Relaxed structures from a DFT study of Si3H8 adsorbed on Si-terminated MnP-type RhSi(011) (axes b < a < c)

They can include metastable forms and reference structures, such as a clean host or a free molecule. Learned potentials proposed many of the starting structures, and made any amorphous part.

A slab (H8Rh48Si51), relaxed in rev-vdW-DF2 with the first 48 atoms held:
107
Lattice="13.2151 0 0 -5.5688 11.9845 0 0 0 25" pbc="T T F"
Si 12.645 1.027 6
Si 5.431 1.414 6
Si 7.949 4.023 6
Si 0.735 4.41 6
Si 3.253 7.019 6
Si 9.255 7.406 6
Si -1.443 10.016 6
Si 4.559 10.403 6
Rh 10.353 0.718 6.726
Rh 1.421 2.201 6.726
Rh 5.657 3.714 6.726
Rh 9.94 5.197 6.726
Rh 0.961 6.71 6.726
Rh 5.244 8.194 6.726
Rh -3.735 9.707 6.726
Rh 0.548 11.19 6.726
Rh 3.475 0.243 6.992
Rh 7.711 1.756 6.992
Rh -1.221 3.239 6.992
Rh 3.015 4.752 6.992
Rh 7.298 6.235 6.992
Rh -1.681 7.748 6.992
Rh 2.602 9.231 6.992
Rh 6.838 10.744 6.992
Si 3.701 2.543 7.718
Si 9.702 2.93 7.718
Si -0.995 5.539 7.718
Si 5.006 5.926 7.718
Si 7.524 8.535 7.718
Si 0.31 8.922 7.718
Si 2.828 11.531 7.718
Si -4.386 11.918 7.718
Si 0.161 2.173 8.795
Si 6.162 2.559 8.795
Si 8.68 5.169 8.795
Si 1.466 5.556 8.795
Si 3.984 8.165 8.795
Si -3.23 8.552 8.795
Si -0.712 11.161 8.795
Si 5.289 11.548 8.795
Rh 6.848 0.35 9.521
Rh 11.084 1.863 9.521
Rh 2.152 3.346 9.521
Rh 6.388 4.859 9.521
Rh -2.544 6.343 9.521
Rh 1.692 7.856 9.521
Rh 5.975 9.339 9.521
Rh -3.004 10.852 9.521
Rh 4.228 1.408 9.749
Rh -0.475 4.393 9.737
Rh 3.751 5.909 9.733
Rh 8.045 7.388 9.742
Rh -0.945 8.914 9.744
Rh 3.338 10.384 9.732
Rh 7.575 11.915 9.736
Rh 8.441 2.906 9.754
Si 9.129 0.7 10.476
Si 1.943 1.079 10.498
Si 4.441 3.704 10.492
Si 10.451 4.082 10.48
Si -0.268 6.698 10.488
Si 5.751 7.073 10.486
Si 8.255 9.7 10.471
Si 1.024 10.082 10.527
Si 5.608 0.411 11.587
Si 6.989 3.789 11.632
Si 2.32 6.745 11.639
Si -2.383 9.797 11.64
Si 11.7 0.794 11.66
Si 0.923 3.446 11.655
Si 9.444 6.453 11.662
Si 4.724 9.439 11.651
Rh 2.407 9.147 12.243
Rh 6.825 10.557 12.244
Rh 3.328 0.135 12.32
Rh -1.377 3.162 12.273
Rh 3.028 4.528 12.255
Rh 7.132 6.148 12.281
Rh -1.673 7.586 12.277
Rh 7.654 1.571 12.363
Rh 0.717 1.157 12.493
Rh 9.229 4.157 12.486
Rh 0.318 5.621 12.512
Rh 4.53 7.146 12.503
Rh 8.843 8.633 12.486
Rh 4.128 11.624 12.496
Rh 5.015 2.57 12.684
Rh -0.208 10.176 12.822
Si 9.934 1.948 13.037
Si 6.529 8.334 13.041
Si 5.23 4.941 13.068
Si -1.989 5.341 13.055
Si 0.581 7.902 13.056
Si -4.181 10.935 13.087
Si 1.868 11.296 13.07
Si 2.647 2.358 13.211
H 6.425 2.054 13.607
H -0.846 9.535 14.228
Si 4.434 1.602 14.787
Si -1.021 11.218 14.903
H 2.84 1.95 14.956
H -4.186 10.948 15.199
H 4.885 2.386 15.994
Si -2.97 10.559 16.045
H 0.008 11.009 15.995
H -3.116 9.085 16.253
H -3.139 11.269 17.353

A slab (H8Rh48Si51), relaxed in rev-vdW-DF2 with the first 48 atoms held:
107
Lattice="13.2151 0 0 -5.5688 11.9845 0 0 0 25" pbc="T T F"
Si 12.645 1.027 6
Si 5.431 1.414 6
Si 7.949 4.023 6
Si 0.735 4.41 6
Si 3.253 7.019 6
Si 9.255 7.406 6
Si -1.443 10.016 6
Si 4.559 10.403 6
Rh 10.353 0.718 6.726
Rh 1.421 2.201 6.726
Rh 5.657 3.714 6.726
Rh 9.94 5.197 6.726
Rh 0.961 6.71 6.726
Rh 5.244 8.194 6.726
Rh -3.735 9.707 6.726
Rh 0.548 11.19 6.726
Rh 3.475 0.243 6.992
Rh 7.711 1.756 6.992
Rh -1.221 3.239 6.992
Rh 3.015 4.752 6.992
Rh 7.298 6.235 6.992
Rh -1.681 7.748 6.992
Rh 2.602 9.231 6.992
Rh 6.838 10.744 6.992
Si 3.701 2.543 7.718
Si 9.702 2.93 7.718
Si -0.995 5.539 7.718
Si 5.006 5.926 7.718
Si 7.524 8.535 7.718
Si 0.31 8.922 7.718
Si 2.828 11.531 7.718
Si -4.386 11.918 7.718
Si 0.161 2.173 8.795
Si 6.162 2.559 8.795
Si 8.68 5.169 8.795
Si 1.466 5.556 8.795
Si 3.984 8.165 8.795
Si -3.23 8.552 8.795
Si -0.712 11.161 8.795
Si 5.289 11.548 8.795
Rh 6.848 0.35 9.521
Rh 11.084 1.863 9.521
Rh 2.152 3.346 9.521
Rh 6.388 4.859 9.521
Rh -2.544 6.343 9.521
Rh 1.692 7.856 9.521
Rh 5.975 9.339 9.521
Rh -3.004 10.852 9.521
Rh 4.21 1.396 9.732
Rh 8.45 2.927 9.74
Rh -0.473 4.397 9.748
Rh 8.043 7.389 9.738
Rh -0.944 8.906 9.733
Rh 3.35 10.387 9.744
Rh 7.574 11.912 9.742
Rh 3.745 5.903 9.755
Si 9.13 0.716 10.474
Si 1.894 1.095 10.532
Si 4.436 3.696 10.474
Si 10.466 4.069 10.513
Si -0.253 6.695 10.492
Si 5.755 7.078 10.481
Si 8.251 9.696 10.486
Si 1.055 10.07 10.484
Si 11.717 0.825 11.639
Si 0.914 3.418 11.591
Si 9.439 6.443 11.649
Si 2.293 6.789 11.633
Si -2.376 9.749 11.637
Si 5.599 0.459 11.651
Si 7.01 3.795 11.661
Si 4.749 9.451 11.663
Rh 3.28 0.164 12.245
Rh -1.666 7.533 12.248
Rh 7.704 1.578 12.255
Rh 7.143 6.161 12.278
Rh 2.438 9.148 12.279
Rh 6.846 10.583 12.272
Rh -1.347 3.152 12.381
Rh 2.958 4.572 12.358
Rh 5 2.64 12.497
Rh 9.245 4.155 12.51
Rh 4.534 7.155 12.488
Rh 8.84 8.62 12.509
Rh -0.166 10.148 12.503
Rh 4.152 11.634 12.488
Rh 0.325 5.583 12.688
Rh 0.663 1.189 12.828
Si 5.24 4.946 13.037
Si 1.838 11.332 13.028
Si 9.922 1.943 13.072
Si 2.738 2.313 13.074
Si 0.535 7.95 13.072
Si 6.532 8.341 13.056
Si -4.118 10.902 13.053
Si -2.057 5.385 13.208
H 1.758 5.066 13.59
H 0.018 0.553 14.242
Si -0.312 4.564 14.772
Si -0.247 2.187 14.916
H -1.873 5.009 14.969
H 11.64 1.769 15.488
H 0.741 1.976 16.036
H 0.215 7.331 16.217
H 2.112 5.804 16.348
Si 0.627 5.914 16.468
H 0.205 5.509 17.844

A slab (H8Rh48Si51), relaxed in rev-vdW-DF2 with the first 48 atoms held:
107
Lattice="13.2151 0 0 -5.5688 11.9845 0 0 0 25" pbc="T T F"
Si 12.645 1.027 6
Si 5.431 1.414 6
Si 7.949 4.023 6
Si 0.735 4.41 6
Si 3.253 7.019 6
Si 9.255 7.406 6
Si -1.443 10.016 6
Si 4.559 10.403 6
Rh 10.353 0.718 6.726
Rh 1.421 2.201 6.726
Rh 5.657 3.714 6.726
Rh 9.94 5.197 6.726
Rh 0.961 6.71 6.726
Rh 5.244 8.194 6.726
Rh -3.735 9.707 6.726
Rh 0.548 11.19 6.726
Rh 3.475 0.243 6.992
Rh 7.711 1.756 6.992
Rh -1.221 3.239 6.992
Rh 3.015 4.752 6.992
Rh 7.298 6.235 6.992
Rh -1.681 7.748 6.992
Rh 2.602 9.231 6.992
Rh 6.838 10.744 6.992
Si 3.701 2.543 7.718
Si 9.702 2.93 7.718
Si -0.995 5.539 7.718
Si 5.006 5.926 7.718
Si 7.524 8.535 7.718
Si 0.31 8.922 7.718
Si 2.828 11.531 7.718
Si -4.386 11.918 7.718
Si 0.161 2.173 8.795
Si 6.162 2.559 8.795
Si 8.68 5.169 8.795
Si 1.466 5.556 8.795
Si 3.984 8.165 8.795
Si -3.23 8.552 8.795
Si -0.712 11.161 8.795
Si 5.289 11.548 8.795
Rh 6.848 0.35 9.521
Rh 11.084 1.863 9.521
Rh 2.152 3.346 9.521
Rh 6.388 4.859 9.521
Rh -2.544 6.343 9.521
Rh 1.692 7.856 9.521
Rh 5.975 9.339 9.521
Rh -3.004 10.852 9.521
Rh 4.222 1.396 9.742
Rh 8.447 2.922 9.744
Rh -0.485 4.392 9.732
Rh 3.752 5.922 9.736
Rh 8.051 7.4 9.749
Rh 3.348 10.385 9.737
Rh 7.574 11.902 9.733
Rh -0.951 8.898 9.754
Si 9.124 0.706 10.488
Si 1.928 1.081 10.486
Si 4.431 3.708 10.471
Si 10.417 4.09 10.527
Si -0.263 6.692 10.476
Si 5.767 7.071 10.498
Si 8.265 9.696 10.493
Si 1.059 10.074 10.479
Si 11.712 0.753 11.64
Si 7.009 3.804 11.64
Si 9.431 6.405 11.587
Si -2.403 9.782 11.632
Si 5.62 0.461 11.661
Si 0.901 3.447 11.651
Si 2.308 6.787 11.66
Si 4.746 9.438 11.655
Rh -1.416 3.155 12.243
Rh 3.002 4.565 12.245
Rh 3.309 0.156 12.281
Rh 7.719 1.593 12.277
Rh 7.152 6.128 12.322
Rh 2.446 9.154 12.274
Rh 6.852 10.521 12.255
Rh -1.738 7.564 12.364
Rh 0.707 1.155 12.503
Rh 5.02 2.642 12.487
Rh 0.305 5.632 12.496
Rh 4.542 7.149 12.494
Rh -0.162 10.149 12.486
Rh 4.142 11.613 12.512
Rh 8.839 8.562 12.685
Rh 9.184 4.184 12.818
Si 2.706 2.342 13.04
Si 0.543 7.94 13.038
Si 9.972 1.91 13.057
Si 5.212 4.943 13.087
Si -1.956 5.305 13.069
Si -4.162 10.934 13.069
Si 1.835 11.333 13.055
Si 6.47 8.352 13.212
H -2.965 8.052 13.609
H 8.558 3.539 14.226
Si 8.257 7.598 14.788
Si 8.375 5.229 14.896
H 6.661 7.951 14.954
H 5.206 4.953 15.218
Si 6.434 4.57 16.049
H 9.406 5.023 15.986
H 8.71 8.38 15.996
H 6.305 3.097 16.266
H 6.283 5.283 17.356

A slab (H8Rh48Si51), relaxed in rev-vdW-DF2 with the first 48 atoms held:
107
Lattice="13.2151 0 0 -5.5688 11.9845 0 0 0 25" pbc="T T F"
Si 12.645 1.027 6
Si 5.431 1.414 6
Si 7.949 4.023 6
Si 0.735 4.41 6
Si 3.253 7.019 6
Si 9.255 7.406 6
Si -1.443 10.016 6
Si 4.559 10.403 6
Rh 10.353 0.718 6.726
Rh 1.421 2.201 6.726
Rh 5.657 3.714 6.726
Rh 9.94 5.197 6.726
Rh 0.961 6.71 6.726
Rh 5.244 8.194 6.726
Rh -3.735 9.707 6.726
Rh 0.548 11.19 6.726
Rh 3.475 0.243 6.992
Rh 7.711 1.756 6.992
Rh -1.221 3.239 6.992
Rh 3.015 4.752 6.992
Rh 7.298 6.235 6.992
Rh -1.681 7.748 6.992
Rh 2.602 9.231 6.992
Rh 6.838 10.744 6.992
Si 3.701 2.543 7.718
Si 9.702 2.93 7.718
Si -0.995 5.539 7.718
Si 5.006 5.926 7.718
Si 7.524 8.535 7.718
Si 0.31 8.922 7.718
Si 2.828 11.531 7.718
Si -4.386 11.918 7.718
Si 0.161 2.173 8.795
Si 6.162 2.559 8.795
Si 8.68 5.169 8.795
Si 1.466 5.556 8.795
Si 3.984 8.165 8.795
Si -3.23 8.552 8.795
Si -0.712 11.161 8.795
Si 5.289 11.548 8.795
Rh 6.848 0.35 9.521
Rh 11.084 1.863 9.521
Rh 2.152 3.346 9.521
Rh 6.388 4.859 9.521
Rh -2.544 6.343 9.521
Rh 1.692 7.856 9.521
Rh 5.975 9.339 9.521
Rh -3.004 10.852 9.521
Rh 4.218 1.401 9.742
Rh 8.446 2.916 9.727
Rh -0.477 4.393 9.725
Rh 3.75 5.909 9.734
Rh 8.044 7.392 9.732
Rh -0.95 8.915 9.736
Rh 3.355 10.397 9.746
Rh 7.571 11.912 9.739
Si 9.152 0.699 10.517
Si 1.927 1.085 10.492
Si 4.455 3.681 10.534
Si 10.453 4.081 10.464
Si -0.267 6.698 10.487
Si 5.748 7.078 10.469
Si 8.244 9.705 10.492
Si 1.065 10.067 10.463
Si 5.606 0.476 11.628
Si 0.912 3.467 11.646
Si 6.976 3.765 11.629
Si 4.739 9.459 11.646
Si 11.669 0.809 11.684
Si 9.439 6.474 11.662
Si 2.302 6.774 11.654
Si -2.411 9.789 11.653
Rh -1.384 3.182 12.248
Rh 7.126 6.151 12.247
Rh 3.317 0.184 12.28
Rh 7.716 1.562 12.251
Rh 3.044 4.551 12.26
Rh -1.686 7.577 12.272
Rh 2.433 9.158 12.252
Rh 6.818 10.586 12.295
Rh -0.185 10.145 12.449
Rh 0.706 1.174 12.51
Rh 9.205 4.175 12.45
Rh 0.318 5.634 12.508
Rh 4.526 7.161 12.484
Rh 8.825 8.643 12.513
Rh 5.064 2.571 12.841
Rh 4.122 11.6 12.781
Si -1.998 5.339 13.046
Si 6.526 8.329 13.024
Si 9.931 2.029 13.121
Si 2.669 2.365 13.076
Si 5.237 4.967 13.058
Si 0.548 7.944 13.057
Si -4.156 10.952 13.066
Si 1.767 11.315 13.07
H 4.91 1.599 14.176
H 4.381 10.69 14.163
H 10.093 1.92 14.834
Si 6.325 2.589 14.924
H 7.379 3.667 14.898
H 1.264 11.457 14.858
Si 9.694 0.326 15.024
Si 7.464 0.655 15.695
H 10.739 0.086 16.067
H 5.471 2.944 16.114
H 7.186 0.2 17.105

A slab (H8Rh48Si51), relaxed in rev-vdW-DF2 with the first 48 atoms held:
107
Lattice="13.2151 0 0 -5.5688 11.9845 0 0 0 25" pbc="T T F"
Si 12.645 1.027 6
Si 5.431 1.414 6
Si 7.949 4.023 6
Si 0.735 4.41 6
Si 3.253 7.019 6
Si 9.255 7.406 6
Si -1.443 10.016 6
Si 4.559 10.403 6
Rh 10.353 0.718 6.726
Rh 1.421 2.201 6.726
Rh 5.657 3.714 6.726
Rh 9.94 5.197 6.726
Rh 0.961 6.71 6.726
Rh 5.244 8.194 6.726
Rh -3.735 9.707 6.726
Rh 0.548 11.19 6.726
Rh 3.475 0.243 6.992
Rh 7.711 1.756 6.992
Rh -1.221 3.239 6.992
Rh 3.015 4.752 6.992
Rh 7.298 6.235 6.992
Rh -1.681 7.748 6.992
Rh 2.602 9.231 6.992
Rh 6.838 10.744 6.992
Si 3.701 2.543 7.718
Si 9.702 2.93 7.718
Si -0.995 5.539 7.718
Si 5.006 5.926 7.718
Si 7.524 8.535 7.718
Si 0.31 8.922 7.718
Si 2.828 11.531 7.718
Si -4.386 11.918 7.718
Si 0.161 2.173 8.795
Si 6.162 2.559 8.795
Si 8.68 5.169 8.795
Si 1.466 5.556 8.795
Si 3.984 8.165 8.795
Si -3.23 8.552 8.795
Si -0.712 11.161 8.795
Si 5.289 11.548 8.795
Rh 6.848 0.35 9.521
Rh 11.084 1.863 9.521
Rh 2.152 3.346 9.521
Rh 6.388 4.859 9.521
Rh -2.544 6.343 9.521
Rh 1.692 7.856 9.521
Rh 5.975 9.339 9.521
Rh -3.004 10.852 9.521
Rh 4.221 1.398 9.738
Rh 8.448 2.913 9.727
Rh -0.472 4.394 9.736
Rh 8.04 7.392 9.73
Rh -0.946 8.918 9.735
Rh 7.57 11.903 9.735
Rh 3.752 5.926 9.752
Rh 3.347 10.39 9.758
Si 9.146 0.691 10.509
Si 1.93 1.084 10.485
Si 4.422 3.705 10.491
Si 10.446 4.082 10.475
Si -0.272 6.708 10.468
Si 5.729 7.095 10.507
Si 8.254 9.696 10.485
Si 1.064 10.063 10.508
Si 11.707 0.786 11.649
Si 7.01 3.762 11.629
Si 9.43 6.458 11.65
Si 2.295 6.81 11.64
Si 4.741 9.44 11.629
Si 5.616 0.447 11.655
Si 0.933 3.45 11.657
Si -2.376 9.785 11.667
Rh 7.728 1.552 12.236
Rh 7.106 6.158 12.236
Rh 3.319 0.169 12.277
Rh -1.386 3.164 12.267
Rh 3.019 4.582 12.287
Rh -1.683 7.565 12.261
Rh 2.467 9.161 12.346
Rh 6.823 10.552 12.287
Rh 0.717 1.164 12.503
Rh 5.017 2.624 12.506
Rh 9.22 4.177 12.491
Rh 0.319 5.624 12.462
Rh 8.84 8.628 12.502
Rh -0.15 10.144 12.519
Rh 4.468 7.144 12.739
Rh 4.175 11.582 12.777
Si 9.917 1.993 12.999
Si -1.987 5.348 13.043
Si 6.561 8.31 13.038
Si -4.147 10.936 13.046
Si 2.713 2.349 13.066
Si 5.289 4.899 13.064
Si 0.529 7.926 13.098
Si 1.81 11.349 13.111
H 3.683 6.577 14.107
H 10.21 0.131 14.271
H 0.873 7.511 14.883
Si 4.031 8.2 14.872
Si 4.645 10.494 14.995
H 6.02 10.648 15.575
Si 1.876 8.252 15.829
H 4.815 7.567 15.999
H 1.259 9.605 15.957
H 3.72 10.96 16.095
H 1.704 7.497 17.115
